Relaxed structures from a DFT study of the etch step (*Si)GeCl3 + Cl2(g) → *SiCl + GeCl4(g) (Cl2 breaking the last Ge-Si back bond; once the site has reacted with 2 Cl2) on Si0.5Ge0.5(100)-(2×1), with one Cl on each dimer atom

They can include metastable forms and reference structures, such as a clean host or a free molecule. Learned potentials proposed many of the starting structures, and made any amorphous part.

A slab (Cl10Ge28H16Si28), relaxed in r2SCAN+rVV10 with the first 32 atoms held:
82
Lattice="11.0667 0 0 0 11.0667 0 0 0 25" pbc="T T F"
H 3.596 0.844 6.008
H 9.13 0.837 6.005
H 4.705 1.918 6.013
H 10.255 1.961 6.027
H 0.814 3.578 6.035
H 6.37 3.603 6.013
H 1.926 4.693 6.019
H 7.489 4.716 6.039
H 9.122 6.337 6.039
H 3.593 6.367 6
H 4.722 7.495 6.027
H 10.248 7.492 6.04
H 0.82 9.111 6.042
H 6.348 9.117 6.04
H 1.931 10.231 6.012
H 7.464 10.232 6.009
Ge 2.767 0 6.954
Ge 8.3 0 6.954
Si 0 2.767 6.954
Ge 5.533 2.767 6.954
Ge 2.767 5.533 6.954
Si 8.3 5.533 6.954
Si 0 8.3 6.954
Si 5.533 8.3 6.954
Si 1.383 1.383 8.337
Ge 6.917 1.383 8.337
Si 4.15 4.15 8.337
Ge 9.683 4.15 8.337
Si 1.383 6.917 8.337
Si 6.917 6.917 8.337
Ge 4.15 9.683 8.337
Ge 9.683 9.683 8.337
Si 2.722 2.804 9.664
Si 0.037 5.509 9.699
Ge 5.567 5.514 9.703
Ge 2.725 8.299 9.716
Si 8.265 8.305 9.679
Si 5.548 11.049 9.706
Ge 11.065 0.051 9.779
Ge 8.334 2.742 9.802
Ge 4.115 1.384 10.975
Ge 9.652 6.897 10.993
Si 1.341 4.105 11.114
Si 6.95 4.167 11.105
Ge 4.161 6.922 11.103
Si 1.392 9.701 11.089
Ge 6.928 9.68 11.148
Si 9.716 1.407 11.267
Si 2.748 0.035 12.38
Ge 5.571 2.717 12.376
Si 8.247 5.614 12.427
Ge 0.024 8.246 12.394
Ge 2.804 5.446 12.469
Si 5.457 8.346 12.514
Si 11.057 2.826 12.638
Ge 8.378 11.009 12.677
Ge 1.501 6.936 13.831
Si 6.739 6.861 13.777
Si 4.147 9.838 13.795
Si 1.383 1.293 13.866
Ge 4.188 4.033 13.874
Ge 6.898 1.419 13.984
Ge 9.638 4.399 13.966
Si 9.83 9.504 13.952
Ge 2.378 8.877 15.046
Si 5.029 0.484 15.137
Ge 3.259 2.148 15.112
Si 5.907 5.079 15.112
Si 0.534 10.531 15.121
Ge 7.733 3.401 15.173
Ge 8.247 8.082 15.154
Si 0.087 5.789 15.322
Cl 0.814 4.273 16.459
Cl 7.601 9.613 16.506
Cl 8.289 6.385 16.62
Cl 0.019 7.36 16.709
Cl 5.124 5.504 16.955
Cl 3.137 8.436 17.022
Cl 0.089 11.056 17.05
Cl 5.194 0.174 17.151
Cl 3.003 2.439 17.248
Cl 8.179 2.888 17.226

A slab (Cl10Ge28H16Si28), relaxed in r2SCAN+rVV10 with the first 32 atoms held:
82
Lattice="11.0667 0 0 0 11.0667 0 0 0 25" pbc="T T F"
H 3.596 0.844 6.008
H 9.13 0.837 6.005
H 4.705 1.918 6.013
H 10.255 1.961 6.027
H 0.814 3.578 6.035
H 6.37 3.603 6.013
H 1.926 4.693 6.019
H 7.489 4.716 6.039
H 9.122 6.337 6.039
H 3.593 6.367 6
H 4.722 7.495 6.027
H 10.248 7.492 6.04
H 0.82 9.111 6.042
H 6.348 9.117 6.04
H 1.931 10.231 6.012
H 7.464 10.232 6.009
Ge 2.767 0 6.954
Ge 8.3 0 6.954
Si 0 2.767 6.954
Ge 5.533 2.767 6.954
Ge 2.767 5.533 6.954
Si 8.3 5.533 6.954
Si 0 8.3 6.954
Si 5.533 8.3 6.954
Si 1.383 1.383 8.337
Ge 6.917 1.383 8.337
Si 4.15 4.15 8.337
Ge 9.683 4.15 8.337
Si 1.383 6.917 8.337
Si 6.917 6.917 8.337
Ge 4.15 9.683 8.337
Ge 9.683 9.683 8.337
Ge 0.02 0.015 9.742
Si 2.726 2.807 9.665
Si 0.053 5.52 9.697
Ge 5.532 5.537 9.74
Si 8.256 8.292 9.68
Si 5.545 11.044 9.705
Ge 8.314 2.773 9.759
Ge 2.756 8.277 9.758
Ge 4.111 1.378 10.975
Ge 9.66 6.896 10.993
Si 9.719 1.412 11.111
Si 1.387 4.15 11.117
Si 6.939 4.173 11.095
Ge 6.885 9.638 11.147
Si 1.397 9.686 11.1
Ge 4.159 6.92 11.262
Ge 5.481 2.806 12.368
Si 8.359 5.498 12.413
Ge 10.975 8.353 12.412
Si 2.819 11.024 12.385
Ge 8.288 0.084 12.478
Si 0.074 2.701 12.458
Ge 2.659 5.545 12.669
Si 5.587 8.268 12.697
Si 1.498 1.329 13.766
Ge 9.689 4.028 13.805
Si 9.751 9.871 13.8
Ge 6.761 1.377 13.858
Si 7.1 6.797 13.912
Si 4.099 9.711 13.908
Ge 4.219 4.159 13.978
Ge 1.12 6.996 14.02
Si 4.983 0.443 15.136
Ge 3.301 2.195 15.106
Ge 7.755 3.187 15.094
Ge 2.167 8.917 15.139
Si 0.483 10.74 15.052
Si 6.118 5.043 15.165
Ge 8.531 8.366 15.16
Si 10.835 5.443 15.32
Cl 1.286 4.722 16.463
Cl 6.97 8.968 16.5
Cl 10.211 8.347 16.645
Cl 9.269 5.527 16.701
Cl 11.06 0.484 16.866
Cl 5.304 0.282 17.148
Cl 8.147 2.45 17.09
Cl 5.635 5.5 17.102
Cl 2.93 2.359 17.238
Cl 2.714 8.505 17.192

A slab (Cl12Ge28H16Si28), relaxed in r2SCAN+rVV10 with the first 32 atoms held:
84
Lattice="11.0667 0 0 0 11.0667 0 0 0 25" pbc="T T F"
H 3.596 0.844 6.008
H 9.13 0.837 6.005
H 4.705 1.918 6.013
H 10.255 1.961 6.027
H 0.814 3.578 6.035
H 6.37 3.603 6.013
H 1.926 4.693 6.019
H 7.489 4.716 6.039
H 9.122 6.337 6.039
H 3.593 6.367 6
H 4.722 7.495 6.027
H 10.248 7.492 6.04
H 0.82 9.111 6.042
H 6.348 9.117 6.04
H 1.931 10.231 6.012
H 7.464 10.232 6.009
Ge 2.767 0 6.954
Ge 8.3 0 6.954
Si 0 2.767 6.954
Ge 5.533 2.767 6.954
Ge 2.767 5.533 6.954
Si 8.3 5.533 6.954
Si 0 8.3 6.954
Si 5.533 8.3 6.954
Si 1.383 1.383 8.337
Ge 6.917 1.383 8.337
Si 4.15 4.15 8.337
Ge 9.683 4.15 8.337
Si 1.383 6.917 8.337
Si 6.917 6.917 8.337
Ge 4.15 9.683 8.337
Ge 9.683 9.683 8.337
Si 2.737 2.805 9.661
Si 0.046 5.534 9.71
Ge 5.544 5.516 9.7
Ge 2.669 8.319 9.723
Si 8.274 8.307 9.686
Si 5.587 11.036 9.708
Ge 11.063 0.021 9.756
Ge 8.335 2.743 9.807
Ge 4.168 1.395 10.948
Ge 9.7 6.965 11.031
Si 1.355 4.115 11.101
Si 6.974 4.216 11.098
Ge 4.058 6.884 11.066
Si 1.34 9.71 11.147
Si 9.707 1.327 11.223
Ge 6.957 9.663 11.182
Si 2.811 0.022 12.323
Ge 5.602 2.761 12.358
Si 8.344 5.622 12.423
Si 5.417 8.259 12.392
Si 0.046 2.701 12.496
Ge 2.712 5.484 12.56
Ge 10.991 8.35 12.59
Ge 8.409 11.014 12.769
Si 6.721 6.826 13.682
Si 4.137 9.736 13.71
Si 1.551 1.364 13.773
Ge 9.667 4.125 13.772
Ge 4.224 4.08 13.859
Ge 6.877 1.414 13.972
Ge 1.334 6.947 13.976
Si 9.903 9.755 14.289
Si 5.042 0.374 15.045
Cl 7.001 8.429 15.012
Ge 3.407 2.178 15.084
Ge 7.746 3.381 15.133
Si 5.988 5.082 15.052
Ge 2.401 8.847 15.088
Si 10.934 5.51 15.186
Si 0.811 10.731 15.156
Cl 9.328 6.377 16.15
Cl 0.926 4.47 16.573
Ge 9.251 9.282 16.677
Cl 5.592 5.729 16.94
Cl 8.784 0.318 16.959
Cl 0.95 0.593 16.984
Cl 3.199 8.256 17.002
Cl 5.397 10.902 16.977
Cl 3.486 2.717 17.187
Cl 8.204 3.315 17.244
Cl 11.065 8.704 17.72
Cl 7.813 8.45 18.069

A slab (Cl10Ge27H16Si28), relaxed in r2SCAN+rVV10 with the first 32 atoms held:
81
Lattice="11.0667 0 0 0 11.0667 0 0 0 25" pbc="T T F"
H 3.596 0.844 6.008
H 9.13 0.837 6.005
H 4.705 1.918 6.013
H 10.255 1.961 6.027
H 0.814 3.578 6.035
H 6.37 3.603 6.013
H 1.926 4.693 6.019
H 7.489 4.716 6.039
H 9.122 6.337 6.039
H 3.593 6.367 6
H 4.722 7.495 6.027
H 10.248 7.492 6.04
H 0.82 9.111 6.042
H 6.348 9.117 6.04
H 1.931 10.231 6.012
H 7.464 10.232 6.009
Ge 2.767 0 6.954
Ge 8.3 0 6.954
Si 0 2.767 6.954
Ge 5.533 2.767 6.954
Ge 2.767 5.533 6.954
Si 8.3 5.533 6.954
Si 0 8.3 6.954
Si 5.533 8.3 6.954
Si 1.383 1.383 8.337
Ge 6.917 1.383 8.337
Si 4.15 4.15 8.337
Ge 9.683 4.15 8.337
Si 1.383 6.917 8.337
Si 6.917 6.917 8.337
Ge 4.15 9.683 8.337
Ge 9.683 9.683 8.337
Ge 0.008 0.034 9.747
Si 2.723 2.812 9.668
Si 0.037 5.52 9.706
Ge 5.546 5.518 9.722
Ge 2.734 8.284 9.71
Si 8.266 8.291 9.677
Si 5.56 11.035 9.7
Ge 8.32 2.784 9.818
Ge 4.138 1.386 10.951
Ge 9.656 6.91 11.017
Si 1.354 4.134 11.123
Ge 4.079 6.863 11.143
Ge 6.894 9.617 11.143
Si 1.419 9.706 11.057
Si 9.723 1.384 11.193
Si 6.967 4.254 11.165
Ge 5.544 2.773 12.348
Si 2.803 0.005 12.352
Ge 0.017 8.311 12.365
Si 0.038 2.757 12.539
Si 5.432 8.232 12.51
Ge 2.684 5.482 12.645
Si 8.306 5.686 12.557
Ge 8.349 11.026 12.57
Si 1.554 1.392 13.789
Ge 6.863 1.376 13.847
Si 4.106 9.713 13.781
Si 9.972 9.799 13.813
Ge 4.181 4.009 13.941
Ge 9.66 4.185 13.87
Si 6.646 6.813 13.944
Ge 1.24 6.986 14.003
Si 5.121 0.328 15.043
Si 0.625 10.77 15.016
Ge 3.415 2.048 15.133
Ge 7.774 3.231 15.118
Si 5.979 4.908 15.141
Ge 2.26 8.924 15.098
Si 10.964 5.502 15.349
Cl 9.447 8.614 15.413
Cl 6.563 8.124 15.574
Cl 1.338 4.349 16.235
Cl 0.001 0.25 16.887
Cl 9.763 6.011 16.934
Cl 5.687 10.941 16.956
Cl 8.277 2.69 17.146
Cl 5.49 5.308 17.087
Cl 2.773 8.472 17.149
Cl 3.141 2.142 17.286

A slab (Cl10Ge27H16Si28), relaxed in r2SCAN+rVV10 with the first 32 atoms held:
81
Lattice="11.0667 0 0 0 11.0667 0 0 0 25" pbc="T T F"
H 3.596 0.844 6.008
H 9.13 0.837 6.006
H 4.704 1.918 6.013
H 10.255 1.961 6.027
H 0.814 3.578 6.035
H 6.37 3.603 6.013
H 1.926 4.693 6.019
H 7.489 4.716 6.039
H 9.122 6.337 6.039
H 3.593 6.368 6
H 4.722 7.494 6.027
H 10.248 7.492 6.04
H 0.82 9.111 6.042
H 6.348 9.117 6.04
H 1.931 10.231 6.012
H 7.464 10.232 6.009
Ge 2.767 0 6.954
Ge 8.3 0 6.954
Si 0 2.767 6.954
Ge 5.533 2.767 6.954
Ge 2.767 5.533 6.954
Si 8.3 5.533 6.954
Si 0 8.3 6.954
Si 5.533 8.3 6.954
Si 1.383 1.383 8.337
Ge 6.917 1.383 8.337
Si 4.15 4.15 8.337
Ge 9.683 4.15 8.337
Si 1.383 6.917 8.337
Si 6.917 6.917 8.337
Ge 4.15 9.683 8.337
Ge 9.683 9.683 8.337
Si 2.722 2.805 9.669
Si 0.045 5.53 9.712
Ge 5.542 5.523 9.701
Si 8.271 8.296 9.676
Si 5.562 11.04 9.704
Ge 0.019 0.027 9.765
Ge 8.341 2.741 9.751
Ge 2.7 8.3 9.769
Ge 4.112 1.36 10.963
Si 6.93 4.124 11.029
Ge 9.657 6.919 11.023
Si 1.365 4.136 11.125
Ge 6.955 9.675 11.144
Si 9.772 1.457 11.166
Ge 4.154 6.909 11.163
Si 1.305 9.668 11.183
Ge 5.524 2.758 12.348
Si 8.289 5.487 12.321
Si 2.78 11.043 12.369
Ge 8.408 0.081 12.528
Si 5.544 8.287 12.544
Si 0.058 2.792 12.603
Ge 2.728 5.502 12.578
Ge 10.872 8.33 12.605
Si 6.822 6.67 13.684
Si 1.56 1.356 13.838
Si 4.15 9.723 13.778
Ge 6.885 1.42 13.864
Ge 4.167 4.036 13.918
Ge 9.634 4.261 13.896
Ge 1.308 6.959 13.948
Si 9.816 10.018 14.089
Si 5.141 0.337 15.046
Ge 3.447 2.074 15.132
Ge 7.738 3.319 15.129
Si 5.953 5.011 15.07
Cl 8.128 7.443 15.08
Ge 2.346 8.849 15.086
Si 0.729 10.698 15.129
Si 11.049 5.575 15.343
Cl 8.626 10.263 15.8
Cl 1.124 4.103 16.193
Cl 5.55 5.72 16.945
Cl 10.401 6.625 16.979
Cl 5.571 10.797 16.95
Cl 0.472 0.183 17.084
Cl 2.863 8.327 17.118
Cl 8.275 2.869 17.173
Cl 3.382 2.368 17.285

A slab (Cl12Ge28H16Si28), relaxed in r2SCAN+rVV10 with the first 32 atoms held:
84
Lattice="11.0667 0 0 0 11.0667 0 0 0 30" pbc="T T F"
H 3.596 0.844 6.008
H 9.13 0.837 6.005
H 4.705 1.918 6.013
H 10.255 1.961 6.027
H 0.814 3.578 6.035
H 6.37 3.603 6.013
H 1.926 4.693 6.019
H 7.489 4.716 6.039
H 9.122 6.337 6.039
H 3.593 6.367 6
H 4.722 7.495 6.027
H 10.248 7.492 6.04
H 0.82 9.111 6.042
H 6.348 9.117 6.04
H 1.931 10.231 6.012
H 7.464 10.232 6.009
Ge 2.767 0 6.954
Ge 8.3 0 6.954
Si 0 2.767 6.954
Ge 5.533 2.767 6.954
Ge 2.767 5.533 6.954
Si 8.3 5.533 6.954
Si 0 8.3 6.954
Si 5.533 8.3 6.954
Si 1.383 1.383 8.337
Ge 6.917 1.383 8.337
Si 4.15 4.15 8.337
Ge 9.683 4.15 8.337
Si 1.383 6.917 8.337
Si 6.917 6.917 8.337
Ge 4.15 9.683 8.337
Ge 9.683 9.683 8.337
Si 2.737 2.805 9.661
Si 0.046 5.534 9.71
Ge 5.544 5.516 9.7
Ge 2.669 8.319 9.723
Si 8.274 8.307 9.686
Si 5.587 11.036 9.709
Ge 11.063 0.021 9.756
Ge 8.335 2.743 9.807
Ge 4.168 1.395 10.948
Ge 9.7 6.965 11.032
Si 1.355 4.115 11.101
Si 6.974 4.216 11.098
Ge 4.058 6.884 11.066
Si 1.34 9.71 11.147
Si 9.707 1.328 11.223
Ge 6.957 9.663 11.182
Si 2.811 0.022 12.323
Ge 5.602 2.761 12.358
Si 8.344 5.622 12.423
Si 5.417 8.259 12.392
Si 0.046 2.701 12.496
Ge 2.712 5.484 12.56
Ge 10.991 8.35 12.59
Ge 8.409 11.015 12.769
Si 6.721 6.826 13.682
Si 4.136 9.737 13.71
Si 1.551 1.364 13.773
Ge 9.667 4.125 13.772
Ge 4.224 4.08 13.859
Ge 6.877 1.414 13.972
Ge 1.334 6.947 13.976
Si 9.903 9.755 14.289
Si 5.042 0.374 15.045
Cl 7.001 8.429 15.012
Ge 3.407 2.178 15.084
Ge 7.746 3.381 15.133
Si 5.988 5.082 15.052
Ge 2.401 8.847 15.088
Si 10.934 5.51 15.186
Si 0.811 10.731 15.156
Cl 9.328 6.377 16.15
Cl 0.926 4.47 16.573
Ge 9.251 9.282 16.677
Cl 5.592 5.729 16.94
Cl 8.784 0.318 16.959
Cl 0.95 0.593 16.984
Cl 3.199 8.256 17.002
Cl 5.397 10.902 16.977
Cl 3.486 2.718 17.187
Cl 8.203 3.315 17.245
Cl 11.065 8.704 17.72
Cl 7.812 8.45 18.069

A slab (Cl14Ge28H16Si28), relaxed in r2SCAN+rVV10 with the first 32 atoms held:
86
Lattice="11.0667 0 0 0 11.0667 0 0 0 30" pbc="T T F"
H 3.596 0.844 6.008
H 9.13 0.837 6.005
H 4.705 1.918 6.013
H 10.255 1.961 6.027
H 0.814 3.578 6.035
H 6.37 3.603 6.013
H 1.926 4.693 6.019
H 7.489 4.716 6.039
H 9.122 6.337 6.039
H 3.593 6.367 6
H 4.722 7.495 6.027
H 10.248 7.492 6.04
H 0.82 9.111 6.042
H 6.348 9.117 6.04
H 1.931 10.231 6.012
H 7.464 10.232 6.009
Ge 2.767 0 6.954
Ge 8.3 0 6.954
Si 0 2.767 6.954
Ge 5.533 2.767 6.954
Ge 2.767 5.533 6.954
Si 8.3 5.533 6.954
Si 0 8.3 6.954
Si 5.533 8.3 6.954
Si 1.383 1.383 8.337
Ge 6.917 1.383 8.337
Si 4.15 4.15 8.337
Ge 9.683 4.15 8.337
Si 1.383 6.917 8.337
Si 6.917 6.917 8.337
Ge 4.15 9.683 8.337
Ge 9.683 9.683 8.337
Si 2.736 2.805 9.662
Si 0.046 5.533 9.709
Ge 5.544 5.516 9.701
Ge 2.672 8.318 9.721
Si 8.273 8.307 9.686
Si 5.585 11.036 9.708
Ge 11.063 0.022 9.756
Ge 8.335 2.744 9.808
Ge 4.168 1.396 10.949
Ge 9.699 6.962 11.028
Si 1.355 4.116 11.102
Si 6.973 4.215 11.101
Ge 4.059 6.883 11.068
Si 1.344 9.711 11.142
Si 9.706 1.329 11.223
Ge 6.954 9.663 11.181
Si 2.811 0.022 12.323
Ge 5.602 2.759 12.361
Si 8.345 5.623 12.426
Si 5.416 8.261 12.395
Si 0.044 2.703 12.498
Ge 2.711 5.485 12.563
Ge 10.998 8.348 12.576
Ge 8.405 11.015 12.765
Si 6.719 6.826 13.685
Si 4.134 9.738 13.716
Si 1.551 1.365 13.771
Ge 9.666 4.127 13.779
Ge 4.224 4.08 13.861
Ge 6.878 1.413 13.977
Ge 1.332 6.951 13.977
Si 9.912 9.752 14.263
Cl 6.992 8.431 15.02
Si 5.04 0.375 15.053
Ge 3.405 2.178 15.087
Ge 7.746 3.381 15.14
Si 5.988 5.082 15.056
Ge 2.396 8.853 15.095
Si 10.933 5.516 15.19
Si 0.803 10.737 15.155
Cl 9.327 6.374 16.169
Cl 0.934 4.482 16.574
Ge 9.246 9.271 16.639
Cl 8.745 0.312 16.84
Cl 5.59 5.728 16.944
Cl 0.909 0.616 16.977
Cl 3.182 8.254 17.01
Cl 5.382 10.905 16.988
Cl 3.475 2.713 17.191
Cl 8.2 3.303 17.252
Cl 11.04 8.738 17.735
Cl 7.798 8.464 18.063
Cl 7.716 10.705 20.159
Cl 7.702 1.156 21.466

A slab (Cl14Ge28H16Si28), relaxed in r2SCAN+rVV10 with the first 32 atoms held:
86
Lattice="11.0667 0 0 0 11.0667 0 0 0 30" pbc="T T F"
H 3.596 0.844 6.008
H 9.13 0.837 6.005
H 4.705 1.918 6.013
H 10.255 1.961 6.027
H 0.814 3.578 6.035
H 6.37 3.603 6.013
H 1.926 4.693 6.019
H 7.489 4.716 6.039
H 9.122 6.337 6.039
H 3.593 6.367 6
H 4.722 7.495 6.027
H 10.248 7.492 6.04
H 0.82 9.111 6.042
H 6.348 9.117 6.04
H 1.931 10.231 6.012
H 7.464 10.232 6.009
Ge 2.767 0 6.954
Ge 8.3 0 6.954
Si 0 2.767 6.954
Ge 5.533 2.767 6.954
Ge 2.767 5.533 6.954
Si 8.3 5.533 6.954
Si 0 8.3 6.954
Si 5.533 8.3 6.954
Si 1.383 1.383 8.337
Ge 6.917 1.383 8.337
Si 4.15 4.15 8.337
Ge 9.683 4.15 8.337
Si 1.383 6.917 8.337
Si 6.917 6.917 8.337
Ge 4.15 9.683 8.337
Ge 9.683 9.683 8.337
Si 2.737 2.805 9.661
Si 0.046 5.533 9.71
Ge 5.544 5.516 9.701
Ge 2.671 8.318 9.722
Si 8.273 8.307 9.686
Si 5.586 11.036 9.708
Ge 11.062 0.022 9.755
Ge 8.335 2.744 9.808
Ge 4.169 1.396 10.948
Ge 9.699 6.963 11.029
Si 1.355 4.115 11.102
Si 6.973 4.216 11.101
Ge 4.059 6.883 11.068
Si 1.343 9.711 11.143
Si 9.706 1.328 11.223
Ge 6.954 9.662 11.181
Si 2.811 0.022 12.321
Ge 5.601 2.762 12.36
Si 8.344 5.624 12.426
Si 5.416 8.259 12.395
Si 0.045 2.702 12.496
Ge 2.711 5.484 12.563
Ge 10.995 8.348 12.581
Ge 8.405 11.013 12.766
Si 6.719 6.825 13.687
Si 4.134 9.737 13.712
Si 1.55 1.363 13.77
Ge 9.666 4.126 13.774
Ge 4.222 4.079 13.864
Ge 6.876 1.413 13.974
Ge 1.332 6.95 13.977
Si 9.908 9.75 14.272
Si 5.039 0.373 15.048
Cl 6.991 8.426 15.024
Ge 3.402 2.176 15.086
Ge 7.748 3.38 15.136
Si 5.988 5.079 15.058
Ge 2.397 8.851 15.092
Si 10.933 5.512 15.189
Si 0.803 10.736 15.156
Cl 9.328 6.37 16.166
Cl 0.932 4.473 16.571
Ge 9.251 9.252 16.653
Cl 8.743 0.306 16.872
Cl 5.599 5.722 16.949
Cl 0.903 0.619 16.975
Cl 3.196 8.246 17.001
Cl 5.381 10.898 16.981
Cl 3.474 2.708 17.191
Cl 8.216 3.303 17.245
Cl -0.001 8.726 17.715
Cl 7.821 8.465 18.076
Cl 9.497 0.805 19.765
Cl 10.018 1.116 21.674

A slab (Cl14Ge28H16Si28), relaxed in r2SCAN+rVV10 with the first 32 atoms held:
86
Lattice="11.0667 0 0 0 11.0667 0 0 0 30" pbc="T T F"
H 3.596 0.844 6.008
H 9.13 0.837 6.005
H 4.705 1.918 6.013
H 10.255 1.961 6.027
H 0.814 3.578 6.035
H 6.37 3.603 6.013
H 1.926 4.693 6.019
H 7.489 4.716 6.039
H 9.122 6.337 6.039
H 3.593 6.367 6
H 4.722 7.495 6.027
H 10.248 7.492 6.04
H 0.82 9.111 6.042
H 6.348 9.117 6.04
H 1.931 10.231 6.012
H 7.464 10.232 6.009
Ge 2.767 0 6.954
Ge 8.3 0 6.954
Si 0 2.767 6.954
Ge 5.533 2.767 6.954
Ge 2.767 5.533 6.954
Si 8.3 5.533 6.954
Si 0 8.3 6.954
Si 5.533 8.3 6.954
Si 1.383 1.383 8.337
Ge 6.917 1.383 8.337
Si 4.15 4.15 8.337
Ge 9.683 4.15 8.337
Si 1.383 6.917 8.337
Si 6.917 6.917 8.337
Ge 4.15 9.683 8.337
Ge 9.683 9.683 8.337
Si 2.737 2.805 9.661
Si 0.046 5.533 9.709
Ge 5.544 5.516 9.702
Ge 2.673 8.318 9.722
Si 8.273 8.307 9.685
Si 5.585 11.036 9.708
Ge 11.063 0.022 9.755
Ge 8.335 2.746 9.809
Ge 4.168 1.396 10.948
Ge 9.698 6.962 11.028
Si 1.355 4.115 11.102
Si 6.974 4.217 11.104
Ge 4.06 6.883 11.07
Si 1.344 9.711 11.141
Si 9.705 1.328 11.222
Ge 6.954 9.662 11.18
Si 2.811 0.023 12.322
Ge 5.601 2.76 12.361
Si 8.345 5.626 12.43
Si 5.418 8.261 12.397
Si 0.045 2.701 12.496
Ge 2.71 5.484 12.564
Ge 10.997 8.348 12.575
Ge 8.403 11.014 12.762
Si 6.719 6.828 13.693
Si 4.134 9.738 13.713
Si 1.548 1.362 13.771
Ge 9.668 4.124 13.775
Ge 4.222 4.079 13.863
Ge 6.876 1.411 13.976
Ge 1.33 6.951 13.976
Si 9.907 9.75 14.261
Cl 6.976 8.427 15.039
Si 5.038 0.374 15.051
Ge 3.401 2.177 15.086
Ge 7.749 3.377 15.136
Si 5.989 5.077 15.057
Ge 2.396 8.852 15.09
Si 10.931 5.515 15.189
Si 0.8 10.734 15.156
Cl 9.313 6.369 16.153
Cl 0.928 4.49 16.582
Ge 9.246 9.264 16.636
Cl 8.741 0.301 16.864
Cl 5.597 5.716 16.949
Cl 0.9 0.611 16.979
Cl 3.196 8.245 16.998
Cl 5.377 10.902 16.985
Cl 3.466 2.71 17.191
Cl 8.211 3.298 17.245
Cl 11.061 8.706 17.688
Cl 7.822 8.457 18.082
Cl 8.802 10.335 20.329
Cl 9.505 0.586 21.664

A slab (Cl14Ge28H16Si28), relaxed in r2SCAN+rVV10 with the first 32 atoms held:
86
Lattice="11.0667 0 0 0 11.0667 0 0 0 30" pbc="T T F"
H 3.596 0.844 6.008
H 9.13 0.837 6.005
H 4.705 1.918 6.013
H 10.255 1.961 6.027
H 0.814 3.578 6.035
H 6.37 3.603 6.013
H 1.926 4.693 6.019
H 7.489 4.716 6.039
H 9.122 6.337 6.039
H 3.593 6.367 6
H 4.722 7.495 6.027
H 10.248 7.492 6.04
H 0.82 9.111 6.042
H 6.348 9.117 6.04
H 1.931 10.231 6.012
H 7.464 10.232 6.009
Ge 2.767 0 6.954
Ge 8.3 0 6.954
Si 0 2.767 6.954
Ge 5.533 2.767 6.954
Ge 2.767 5.533 6.954
Si 8.3 5.533 6.954
Si 0 8.3 6.954
Si 5.533 8.3 6.954
Si 1.383 1.383 8.337
Ge 6.917 1.383 8.337
Si 4.15 4.15 8.337
Ge 9.683 4.15 8.337
Si 1.383 6.917 8.337
Si 6.917 6.917 8.337
Ge 4.15 9.683 8.337
Ge 9.683 9.683 8.337
Si 2.723 2.804 9.67
Si 0.045 5.53 9.711
Ge 5.542 5.524 9.7
Si 8.271 8.298 9.676
Si 5.563 11.039 9.704
Ge 0.019 0.027 9.766
Ge 8.34 2.742 9.752
Ge 2.697 8.302 9.769
Ge 4.114 1.359 10.963
Si 6.93 4.127 11.03
Ge 9.66 6.923 11.023
Si 1.365 4.136 11.123
Ge 6.955 9.675 11.147
Si 9.77 1.454 11.169
Ge 4.151 6.91 11.157
Si 1.305 9.671 11.186
Ge 5.527 2.755 12.348
Si 8.289 5.494 12.319
Si 2.782 11.044 12.372
Ge 8.408 0.078 12.538
Si 5.538 8.287 12.538
Si 0.057 2.792 12.601
Ge 2.729 5.502 12.572
Ge 10.875 8.33 12.611
Si 6.816 6.678 13.679
Si 1.562 1.359 13.837
Si 4.151 9.723 13.781
Ge 6.886 1.42 13.872
Ge 4.166 4.035 13.91
Ge 9.634 4.266 13.887
Ge 1.315 6.955 13.949
Si 9.819 10.021 14.103
Si 5.139 0.339 15.05
Ge 3.447 2.079 15.134
Ge 7.739 3.331 15.123
Si 5.949 5.013 15.059
Cl 8.088 7.488 15.08
Ge 2.348 8.847 15.092
Si 0.737 10.701 15.132
Si 11.049 5.573 15.338
Cl 8.65 10.286 15.828
Cl 1.106 4.094 16.201
Cl 5.525 5.717 16.933
Cl 10.391 6.638 16.957
Cl 5.574 10.798 16.953
Cl 0.493 0.2 17.084
Cl 2.857 8.333 17.129
Cl 8.285 2.927 17.175
Cl 3.393 2.384 17.286
Cl 7.523 8.045 18.748
Cl 8.455 0.239 19.383
Cl 10.748 8.752 19.788
Ge 8.712 9.294 19.98
Cl 8.111 9.063 21.994
